Relaxed surfaces of Hf9N6Al2Hg2 (P-3m1)

Miller indices refer to the conventional cell with roughly a = 3.2 Å, c = 32.1 Å. A slab's termination, or an adsorbate's site, needn't be the most stable one. Unless it was free, the lattice is the bulk crystal's, which may come from another functional.

A (0001) slab (2 Al, 9 Hf, 2 Hg and 6 N atoms), relaxed in r2SCAN:
19
Lattice="3.203 0 0 -1.6015 2.7739 0 0 0 44.2668" pbc="T T F"
Hg 0 1.849 7.475
Hf 1.602 0.925 9.839
N 0 0 11.081
Hf 0 1.849 12.362
Al 1.602 0.925 14.645
Hf 0 1.849 16.908
N 0 0 18.233
Hf 1.602 0.925 19.493
N 0 1.849 20.812
Hf 0 0 22.133
N 1.602 0.925 23.455
Hf 0 1.849 24.774
N 0 0 26.034
Hf 1.602 0.925 27.359
Al 0 1.849 29.622
Hf 1.602 0.925 31.905
N 0 0 33.186
Hf 0 1.849 34.428
Hg 1.602 0.925 36.792
